Relaxed crystal structures

Mn4Ga5Al4Si2 (P-1), relaxed in r2SCAN:
{"group": "P-1", "cell": {"a": 5.113, "b": 8.847, "c": 5.025, "alpha": 89.04, "beta": 101.21, "gamma": 108.54}, "sites": [["Mn", "2i", 0.4059, 0.1438, 0.332], ["Mn", "2i", 0.864, 0.4005, 0.68], ["Ga", "1a", 0, 0, 0], ["Al", "2i", 0.5383, 0.1226, 0.8415], ["Ga", "2i", 0.8985, 0.1218, 0.483], ["Al", "2i", 0.3441, 0.3749, 0.603], ["Si", "2i", 0.7275, 0.3662, 0.1644], ["Ga", "2i", 0.1917, 0.341, 0.0754]]}

ScMn4Ga8 (I4/mmm), relaxed in r2SCAN:
{"group": "I4/mmm", "cell": {"a": 8.694, "c": 5.2}, "sites": [["Sc", "2a", 0, 0, 0], ["Mn", "8f", 0.25, 0.25, 0.25], ["Ga", "8i", 0.3276, 0, 0], ["Ga", "8j", 0.271, 0.5, 0]]}

Mn2Ga3Si2 (I4/mmm), relaxed in r2SCAN:
{"group": "I4/mmm", "cell": {"a": 2.922, "c": 22.54}, "sites": [["Ga", "2a", 0, 0, 0], ["Ga", "4e", 0, 0, 0.3985], ["Mn", "4e", 0, 0, 0.1714], ["Si", "4e", 0, 0, 0.2813]]}

MnGaSi (Fdd2), relaxed in r2SCAN:
{"group": "Fdd2", "cell": {"a": 4.592, "b": 8.453, "c": 7.947}, "sites": [["Mn", "8a", 0, 0, 0], ["Ga", "8a", 0, 0, 0.3359], ["Si", "8a", 0, 0, 0.6805]]}

Mn2Ga2AlSi (Pmm2), relaxed in r2SCAN:
{"group": "Pmm2", "cell": {"a": 2.852, "b": 3.514, "c": 8.178}, "sites": [["Mn", "1a", 0, 0, 0], ["Mn", "1d", 0.5, 0.5, 0.4797], ["Ga", "1a", 0, 0, 0.6464], ["Ga", "1d", 0.5, 0.5, 0.8252], ["Al", "1a", 0, 0, 0.3215], ["Si", "1d", 0.5, 0.5, 0.1523]]}

Mn6Ga6AlSi5 (P4mm), relaxed in r2SCAN:
{"group": "P4mm", "cell": {"a": 3.036, "c": 24.18}, "sites": [["Si", "1b", 0.5, 0.5, 0], ["Mn", "1a", 0, 0, 0.0447], ["Ga", "1b", 0.5, 0.5, 0.104], ["Ga", "1a", 0, 0, 0.1665], ["Mn", "1b", 0.5, 0.5, 0.2256], ["Si", "1a", 0, 0, 0.2707], ["Si", "1b", 0.5, 0.5, 0.3261], ["Mn", "1a", 0, 0, 0.3715], ["Ga", "1b", 0.5, 0.5, 0.4302], ["Ga", "1a", 0, 0, 0.4926], ["Mn", "1b", 0.5, 0.5, 0.5516], ["Si", "1a", 0, 0, 0.5968], ["Si", "1b", 0.5, 0.5, 0.6522], ["Mn", "1a", 0, 0, 0.6976], ["Ga", "1b", 0.5, 0.5, 0.7563], ["Ga", "1a", 0, 0, 0.8221], ["Mn", "1b", 0.5, 0.5, 0.8806], ["Al", "1a", 0, 0, 0.9385]]}
